Relaxed structures: Fd-3m Si(110) on Pnma La2TiO5(001)

2 cells of Si(110) on 1 of La2TiO5(001), with [1-10] along [010]; the film is strained by +2.1% and +1.2% in the plane and −0.7% along its normal. The learned potential PET-MAD placed the film on the substrate, for up to three pairs of terminations. DFT then relaxed up to 6 Å on each side of the interface, with the rest of the substrate held and the rest of the film rigid, and the same atoms of each slab alone.

The interface (H4La16O40Si48Ti8), relaxed in r2SCAN+rVV10:
116
Lattice="3.9194 0 0 0 10.9959 0 0 0 60.48" pbc="T T F"
O 2.942 2.511 7.613
La 0.976 3.834 7.838
O 2.947 8.784 8.181
O 2.945 5.235 8.477
Ti 0.974 8.959 8.608
O 0.979 10.551 9.315
La 2.939 1.129 9.518
O 0.978 2.503 9.744
O 0.983 7.912 10.043
La 2.944 6.413 10.345
O 0.984 5.174 11.131
O 2.937 2.94 11.431
Ti 0.994 3.421 11.415
O 2.939 10.926 11.681
La 0.98 9.537 12.105
O 2.94 8.006 12.42
O 0.98 3.003 13.203
La 2.939 1.494 13.508
O 0.98 0.092 13.976
O 0.98 8.112 14.229
Ti 2.939 7.625 14.268
O 2.939 5.906 14.746
La 0.98 4.445 15.254
O 2.939 3.089 15.416
O 2.939 8.587 15.898
La 0.98 9.943 16.06
O 2.939 0.408 16.568
Ti 2.939 2.127 17.046
O 0.98 2.614 17.085
O 0.98 5.59 17.338
La 2.939 6.992 17.806
O 0.98 8.501 18.111
O 2.939 2.495 18.892
La 0.98 4.004 19.198
O 2.939 5.406 19.665
O 2.939 8.382 19.918
Ti 0.98 8.868 19.957
O 0.98 10.588 20.435
La 2.939 1.053 20.943
O 0.98 2.409 21.105
O 0.98 7.906 21.587
La 2.939 6.551 21.749
O 0.98 5.09 22.257
Ti 0.98 3.371 22.735
O 2.939 2.884 22.774
O 2.939 10.904 23.027
La 0.98 9.502 23.495
O 2.939 7.993 23.8
O 0.979 2.957 24.599
La 2.939 1.441 24.95
O 0.98 0.051 25.327
Ti 2.928 7.567 25.584
O 0.981 8.062 25.571
O 2.935 5.794 25.801
La 0.976 4.536 26.533
O 2.936 3.11 27.186
O 2.94 8.534 27.227
La 0.98 9.856 27.41
O 2.939 0.536 27.514
O 0.978 5.919 28.219
Ti 2.938 1.927 28.58
La 2.938 6.861 29.083
O 0.977 2.132 29.208
O 0.978 8.343 29.366
Si 2.937 4.27 30.695
Si 2.937 10.463 30.739
Si 0.978 2.951 30.8
Si 0.978 9.098 30.862
Si 2.937 5.829 32.539
Si 0.977 7.275 32.507
Si 2.937 0.415 32.836
Si 0.977 1.696 32.766
Si 2.937 4.541 34.542
Si 0.977 8.562 34.537
Si 0.977 3.191 34.569
Si 2.937 9.915 34.607
Si 2.937 0.378 36.473
Si 0.978 1.734 36.474
Si 2.937 5.876 36.473
Si 0.978 7.232 36.474
Si 0.977 3.127 38.379
Si 2.937 4.483 38.38
Si 0.977 8.625 38.379
Si 2.937 9.981 38.38
Si 2.937 0.378 40.286
Si 0.978 1.734 40.287
Si 2.937 5.876 40.286
Si 0.978 7.232 40.287
Si 0.977 3.127 42.193
Si 2.937 4.483 42.194
Si 0.977 8.625 42.193
Si 2.937 9.981 42.194
Si 2.937 0.378 44.099
Si 0.978 1.734 44.1
Si 2.937 5.876 44.099
Si 0.978 7.232 44.1
Si 0.977 3.127 46.006
Si 2.937 4.483 46.007
Si 0.977 8.625 46.006
Si 2.937 9.981 46.007
Si 2.94 0.383 47.904
Si 0.981 1.735 47.906
Si 2.94 5.881 47.904
Si 0.981 7.233 47.906
Si 0.983 3.139 49.801
Si 2.943 4.483 49.803
Si 0.983 8.637 49.801
Si 2.943 9.981 49.803
Si 2.946 0.405 51.675
Si 0.988 1.723 51.675
Si 2.946 5.903 51.675
Si 0.988 7.221 51.675
H 0.988 2.561 52.914
H 2.951 5.064 52.914
H 0.988 8.059 52.914
H 2.951 10.562 52.914

The strained slab of Fd-3m Si(110) alone (H4Si48), relaxed in r2SCAN+rVV10:
52
Lattice="3.9194 0 0 0 10.9959 0 0 0 35.84" pbc="T T F"
Si 2.922 4.568 6.77
Si 2.922 10.066 6.77
Si 0.962 3.463 7.426
Si 0.962 8.961 7.425
Si 2.923 0.328 8.777
Si 0.963 1.643 8.822
Si 2.923 5.826 8.777
Si 0.963 7.142 8.822
Si 0.963 3.115 10.714
Si 2.923 4.47 10.706
Si 0.963 8.612 10.713
Si 2.923 9.968 10.706
Si 2.922 0.355 12.623
Si 0.963 1.71 12.624
Si 2.922 5.853 12.623
Si 0.963 7.208 12.624
Si 0.962 3.104 14.53
Si 2.922 4.459 14.531
Si 0.962 8.602 14.53
Si 2.922 9.957 14.531
Si 2.922 0.355 16.436
Si 0.963 1.71 16.437
Si 2.922 5.853 16.436
Si 0.963 7.208 16.437
Si 0.962 3.104 18.343
Si 2.922 4.459 18.344
Si 0.962 8.602 18.343
Si 2.922 9.957 18.344
Si 2.922 0.355 20.249
Si 2.922 5.853 20.249
Si 0.963 1.71 20.25
Si 0.963 7.208 20.25
Si 0.962 3.104 22.156
Si 2.922 4.459 22.157
Si 0.962 8.602 22.156
Si 2.922 9.957 22.157
Si 2.925 0.36 24.055
Si 0.967 1.711 24.056
Si 2.925 5.858 24.055
Si 0.967 7.209 24.056
Si 0.968 3.116 25.951
Si 2.929 4.46 25.953
Si 0.968 8.614 25.951
Si 2.929 9.958 25.953
Si 2.932 0.382 27.826
Si 0.973 1.7 27.825
Si 2.932 5.88 27.826
Si 0.973 7.198 27.825
H 0.973 2.538 29.064
H 2.936 5.041 29.064
H 0.973 8.036 29.064
H 2.936 10.539 29.064

The interface (H4La16O40Si48Ti8), relaxed in r2SCAN+rVV10:
116
Lattice="3.9194 0 0 0 10.9959 0 0 0 64" pbc="T T F"
La 2.939 7.465 7.418
O 0.976 6.422 7.758
O 0.981 9.132 7.92
O 2.94 8.225 9.648
Ti 0.977 8.872 9.685
O 0.979 10.458 10.512
La 2.939 1.049 10.726
O 0.979 2.314 10.835
O 0.981 7.804 11.365
La 2.941 6.545 11.541
O 0.983 5.094 12.097
Ti 0.985 3.352 12.399
O 2.938 2.851 12.468
O 2.939 10.923 12.726
La 0.98 9.512 13.122
O 2.939 7.957 13.463
O 0.98 3.003 14.259
La 2.939 1.494 14.564
O 0.98 0.092 15.032
Ti 2.939 7.625 15.324
O 0.98 8.112 15.285
O 2.939 5.906 15.802
La 0.98 4.445 16.31
O 2.939 3.089 16.472
O 2.939 8.587 16.954
La 0.98 9.943 17.116
O 2.939 0.408 17.624
Ti 2.939 2.127 18.102
O 0.98 2.614 18.141
O 0.98 5.59 18.394
La 2.939 6.992 18.861
O 0.98 8.501 19.167
O 2.939 2.495 19.948
La 0.98 4.004 20.253
O 2.939 5.406 20.721
O 2.939 8.382 20.974
Ti 0.98 8.868 21.013
O 0.98 10.588 21.491
La 2.939 1.053 21.999
O 0.98 2.409 22.161
O 0.98 7.906 22.643
La 2.939 6.551 22.805
O 0.98 5.09 23.313
O 2.939 2.884 23.83
Ti 0.98 3.371 23.791
O 2.939 10.904 24.083
La 0.98 9.502 24.55
O 2.939 7.993 24.856
O 0.979 3.03 25.653
La 2.939 1.479 25.986
O 0.982 0.081 26.388
Ti 2.937 7.657 26.725
O 0.981 8.123 26.664
O 2.935 5.916 27.107
La 0.974 4.465 27.549
O 2.932 3.218 27.753
O 2.942 8.715 28.277
La 0.983 9.96 28.4
O 2.95 0.581 28.632
Ti 2.957 2.196 29.405
O 0.968 2.866 29.529
O 2.929 1.989 31.184
La 0.972 3 32.181
O 2.931 4.019 33.017
Si 0.972 6.388 34.163
Si 0.972 0.708 34.312
Si 2.931 5.033 34.371
Si 2.932 10.562 34.85
Si 2.931 3.518 36.213
Si 0.972 7.503 36.229
Si 0.972 2.141 36.259
Si 2.932 8.822 36.343
Si 0.972 0.72 38.155
Si 2.932 4.827 38.183
Si 0.972 6.18 38.183
Si 2.932 10.355 38.183
Si 0.971 2.084 40.089
Si 2.932 3.439 40.09
Si 0.971 7.582 40.089
Si 2.932 8.937 40.09
Si 0.972 0.69 41.997
Si 2.931 4.833 41.996
Si 0.972 6.188 41.997
Si 2.931 10.331 41.996
Si 0.971 2.084 43.902
Si 2.932 3.439 43.903
Si 0.971 7.582 43.902
Si 2.932 8.937 43.903
Si 0.972 0.69 45.81
Si 2.931 4.833 45.809
Si 0.972 6.188 45.81
Si 2.931 10.331 45.809
Si 0.971 2.084 47.715
Si 2.932 3.439 47.716
Si 0.971 7.582 47.715
Si 2.932 8.937 47.716
Si 0.972 0.69 49.623
Si 2.931 4.833 49.622
Si 0.972 6.188 49.623
Si 2.931 10.331 49.622
Si 0.975 2.089 51.521
Si 2.936 3.44 51.522
Si 0.975 7.587 51.521
Si 2.936 8.938 51.522
Si 0.979 0.691 53.419
Si 2.937 4.845 53.418
Si 0.979 6.189 53.419
Si 2.937 10.343 53.418
Si 0.982 2.111 55.292
Si 2.942 3.429 55.291
Si 0.982 7.609 55.292
Si 2.942 8.927 55.291
H 0.986 1.272 56.53
H 2.942 4.267 56.53
H 0.986 6.77 56.53
H 2.942 9.764 56.53

The interface (H4La16O40Si48Ti8), relaxed in r2SCAN+rVV10:
116
Lattice="3.9194 0 0 0 10.9959 0 0 0 60.48" pbc="T T F"
La 2.944 6.976 6.627
O 0.983 8.088 6.715
O 2.899 5.631 8.2
O 2.946 8.518 8.408
Ti 0.978 8.883 8.533
O 0.982 10.592 8.968
La 2.939 1.161 9.556
O 0.978 2.38 9.734
O 0.983 7.931 10.107
La 2.94 6.422 10.323
O 0.98 5.184 11.104
O 2.939 2.945 11.347
Ti 0.984 3.417 11.299
O 2.939 10.953 11.526
La 0.98 9.495 12.034
O 2.94 8.036 12.357
O 0.98 3.003 13.123
La 2.939 1.494 13.428
O 0.98 0.092 13.896
O 0.98 8.112 14.149
Ti 2.939 7.625 14.187
O 2.939 5.906 14.666
La 0.98 4.445 15.174
O 2.939 3.089 15.336
O 2.939 8.587 15.817
La 0.98 9.943 15.98
O 2.939 0.408 16.487
Ti 2.939 2.127 16.966
O 0.98 2.614 17.005
O 0.98 5.59 17.258
La 2.939 6.992 17.725
O 0.98 8.501 18.031
O 2.939 2.495 18.812
La 0.98 4.004 19.117
O 2.939 5.406 19.585
O 2.939 8.382 19.838
Ti 0.98 8.868 19.876
O 0.98 10.588 20.355
La 2.939 1.053 20.863
O 0.98 2.409 21.025
O 0.98 7.906 21.506
La 2.939 6.551 21.669
O 0.98 5.09 22.176
O 2.939 2.884 22.694
Ti 0.98 3.371 22.655
O 2.939 10.904 22.947
La 0.98 9.502 23.414
O 2.939 7.993 23.72
O 0.98 3.047 24.511
La 2.94 1.466 24.814
O 0.98 0.072 25.267
O 0.98 8.099 25.532
Ti 2.94 7.653 25.578
O 2.94 5.882 25.848
La 0.98 4.518 26.413
O 2.94 3.125 26.528
O 2.94 8.726 27.137
La 0.98 9.982 27.311
O 2.94 0.608 27.618
Ti 2.94 2.301 28.18
O 0.981 2.604 28.247
O 2.94 4.571 28.812
La 0.98 4.126 30.05
O 2.941 2.478 30.254
Si 0.984 0.303 31.61
Si 2.943 1.648 31.713
Si 0.989 6.498 31.998
Si 2.949 7.571 32.492
Si 2.946 3.379 33.504
Si 0.987 4.773 33.659
Si 0.986 10.509 33.801
Si 2.946 9.258 33.971
Si 2.947 2.196 35.592
Si 0.986 6.191 35.582
Si 2.946 7.556 35.638
Si 0.987 0.868 35.681
Si 2.947 3.532 37.531
Si 0.988 4.888 37.532
Si 2.947 9.03 37.531
Si 0.988 10.386 37.532
Si 0.987 0.783 39.438
Si 2.947 2.139 39.439
Si 0.987 6.281 39.438
Si 2.947 7.636 39.439
Si 2.947 3.532 41.344
Si 0.988 4.888 41.345
Si 2.947 9.03 41.344
Si 0.988 10.386 41.345
Si 0.987 0.783 43.251
Si 2.947 2.139 43.252
Si 0.987 6.281 43.251
Si 2.947 7.636 43.252
Si 2.947 3.532 45.157
Si 0.988 4.888 45.158
Si 2.947 9.03 45.157
Si 0.988 10.386 45.158
Si 0.987 0.783 47.064
Si 2.947 2.139 47.065
Si 0.987 6.281 47.064
Si 2.947 7.636 47.065
Si 2.95 3.537 48.963
Si 0.992 4.888 48.964
Si 2.95 9.035 48.963
Si 0.992 10.386 48.964
Si 0.993 0.795 50.86
Si 2.954 2.139 50.861
Si 0.993 6.293 50.86
Si 2.954 7.637 50.861
Si 2.957 3.559 52.734
Si 0.999 4.877 52.733
Si 2.957 9.057 52.734
Si 0.999 10.375 52.733
H 0.998 0.217 53.972
H 2.961 2.72 53.972
H 0.998 5.715 53.972
H 2.961 8.218 53.972
